Relaxed structures: Ti3FePd12

One point defect at a time was put into Ti3FePd12: Fe-on-Ti antisite (site 2 of 2); B interstitial. The perfect cell has 48 atoms. Its lattice was held, and the atoms relaxed.

Ti3FePd12 (P-6m2), spin-polarized, relaxed in r2SCAN:
{"group": "P-6m2", "cell": {"a": 5.508, "c": 8.941}, "sites": [["Fe", "1f", "2/3", "1/3", 0.5], ["Pd", "3j", 0.0008, 0.5004, 0], ["Pd", "3k", 0.1671, 0.3342, 0.5], ["Pd", "6n", 0.3327, 0.1664, 0.2496], ["Ti", "1a", 0, 0, 0], ["Ti", "2h", "1/3", "2/3", 0.2506]]}

Ti3FePd12 (P-6m2), spin-polarized, relaxed in r2SCAN+rVV10:
{"group": "P-6m2", "cell": {"a": 5.486, "c": 8.909}, "sites": [["Fe", "1d", "1/3", "2/3", 0.5], ["Pd", "3j", 0.5003, 0.0006, 0], ["Pd", "3k", 0.334, 0.167, 0.5], ["Pd", "6n", 0.1664, 0.3328, 0.2497], ["Ti", "1a", 0, 0, 0], ["Ti", "2i", "2/3", "1/3", 0.2506]]}

A neutral Fe-on-Ti antisite (site 2 of 2) in Ti3FePd12 (P-6m2), 48-atom cell, spin-polarized, relaxed in r2SCAN:
{"group": "P31m", "cell": {"a": 9.54, "c": 8.941}, "sites": [["Fe", "1a", 0, 0, 0.2513], ["Fe", "3c", 0, 0.3329, 0.4996], ["Pd", "3c", 0, 0.1653, 0], ["Pd", "3c", 0, 0.5004, 0.2496], ["Pd", "3c", 0, 0.5005, 0.7505], ["Pd", "3c", 0, 0.8348, 0.4999], ["Pd", "6d", 0.1664, 0.8333, 0.7503], ["Pd", "6d", 0.1669, 0.8327, 0.2498], ["Pd", "6d", 0.1671, 0.6666, 0.5004], ["Pd", "6d", 0.1671, 0.5002, 0.9996], ["Ti", "1a", 0, 0, 0.7489], ["Ti", "2b", "1/3", "2/3", 0.2501], ["Ti", "2b", "1/3", "2/3", 0.7494], ["Ti", "3c", 0, 0.6664, 0.0002]]}

A neutral Fe-on-Ti antisite (site 2 of 2) in Ti3FePd12 (P-6m2), 48-atom cell, spin-polarized, relaxed in PBEsol:
{"group": "P31m", "cell": {"a": 9.471, "c": 8.883}, "sites": [["Fe", "1a", 0, 0, 0.7493], ["Fe", "3c", 0, 0.6669, 0.5005], ["Pd", "3c", 0, 0.1651, 0.5003], ["Pd", "3c", 0, 0.4997, 0.2498], ["Pd", "3c", 0, 0.4997, 0.75], ["Pd", "3c", 0, 0.8346, 0.9999], ["Pd", "6d", 0.1665, 0.8334, 0.2499], ["Pd", "6d", 0.1667, 0.3334, 0.7499], ["Pd", "6d", 0.1669, 0.667, 0.0002], ["Pd", "6d", 0.1669, 0.5, 0.4997], ["Ti", "1a", 0, 0, 0.2507], ["Ti", "2b", "1/3", "2/3", 0.2507], ["Ti", "2b", "1/3", "2/3", 0.7495], ["Ti", "3c", 0, 0.3337, 0.9999]]}

A neutral Fe-on-Ti antisite (site 2 of 2) in Ti3FePd12 (P-6m2), 48-atom cell, spin-polarized, relaxed in r2SCAN+rVV10:
{"group": "P31m", "cell": {"a": 9.502, "c": 8.909}, "sites": [["Fe", "1a", 0, 0, 0.7488], ["Fe", "3c", 0, 0.667, 0.5004], ["Pd", "3c", 0, 0.1653, 0.5002], ["Pd", "3c", 0, 0.4996, 0.2496], ["Pd", "3c", 0, 0.4996, 0.7503], ["Pd", "3c", 0, 0.8346, 0.9999], ["Pd", "6d", 0.1665, 0.3331, 0.2498], ["Pd", "6d", 0.1669, 0.334, 0.7501], ["Pd", "6d", 0.167, 0.5003, 0.4996], ["Pd", "6d", 0.167, 0.6669, 0.0003], ["Ti", "1a", 0, 0, 0.251], ["Ti", "2b", "1/3", "2/3", 0.2505], ["Ti", "2b", "1/3", "2/3", 0.7498], ["Ti", "3c", 0, 0.3336, 0.9998]]}

A neutral B interstitial in Ti3FePd12 (P-6m2), 48-atom cell, spin-polarized, relaxed in r2SCAN:
{"group": "P31m", "cell": {"a": 9.54, "c": 8.941}, "sites": [["B", "1a", 0, 0, 0.3715], ["Fe", "3c", 0, 0.6592, 0.4995], ["Pd", "3c", 0, 0.1746, 0.5014], ["Pd", "3c", 0, 0.5018, 0.9981], ["Pd", "3c", 0, 0.8274, 0.2405], ["Pd", "3c", 0, 0.8337, 0.7494], ["Pd", "6d", 0.1655, 0.3343, 0.9965], ["Pd", "6d", 0.1672, 0.5009, 0.4977], ["Pd", "6d", 0.1675, 0.6676, 0.7486], ["Pd", "6d", 0.1683, 0.6677, 0.2465], ["Ti", "1a", 0, 0, 0.9862], ["Ti", "2b", "1/3", "2/3", 0.9964], ["Ti", "3c", 0, 0.3379, 0.7529], ["Ti", "3c", 0, 0.3425, 0.2463]]}

A neutral B interstitial in Ti3FePd12 (P-6m2), 48-atom cell, spin-polarized, relaxed in PBEsol:
{"group": "P31m", "cell": {"a": 9.471, "c": 8.883}, "sites": [["B", "1a", 0, 0, 0.6279], ["Fe", "3c", 0, 0.3392, 0.501], ["Pd", "3c", 0, "1/6", 0.2515], ["Pd", "3c", 0, 0.1733, 0.7588], ["Pd", "3c", 0, 0.4982, 0.002], ["Pd", "3c", 0, 0.8247, 0.4981], ["Pd", "6d", 0.1658, 0.8317, 0.0035], ["Pd", "6d", 0.1673, 0.4998, 0.252], ["Pd", "6d", 0.1673, 0.6654, 0.5023], ["Pd", "6d", 0.1681, 0.5007, 0.753], ["Ti", "1a", 0, 0, 0.013], ["Ti", "2b", "1/3", "2/3", 0.0038], ["Ti", "3c", 0, 0.6584, 0.7534], ["Ti", "3c", 0, 0.6623, 0.2475]]}

A neutral B interstitial in Ti3FePd12 (P-6m2), 48-atom cell, spin-polarized, relaxed in r2SCAN+rVV10:
{"group": "P31m", "cell": {"a": 9.502, "c": 8.909}, "sites": [["B", "1a", 0, 0, 0.6283], ["Fe", "3c", 0, 0.3403, 0.5006], ["Pd", "3c", 0, 0.1663, 0.2508], ["Pd", "3c", 0, 0.1728, 0.7594], ["Pd", "3c", 0, 0.4982, 0.002], ["Pd", "3c", 0, 0.8251, 0.4983], ["Pd", "6d", 0.1656, 0.8313, 0.0035], ["Pd", "6d", 0.1672, 0.6661, 0.5023], ["Pd", "6d", 0.1674, 0.4998, 0.2516], ["Pd", "6d", 0.1682, 0.5006, 0.7534], ["Ti", "1a", 0, 0, 0.0133], ["Ti", "2b", "1/3", "2/3", 0.0036], ["Ti", "3c", 0, 0.6579, 0.7537], ["Ti", "3c", 0, 0.6622, 0.2472]]}
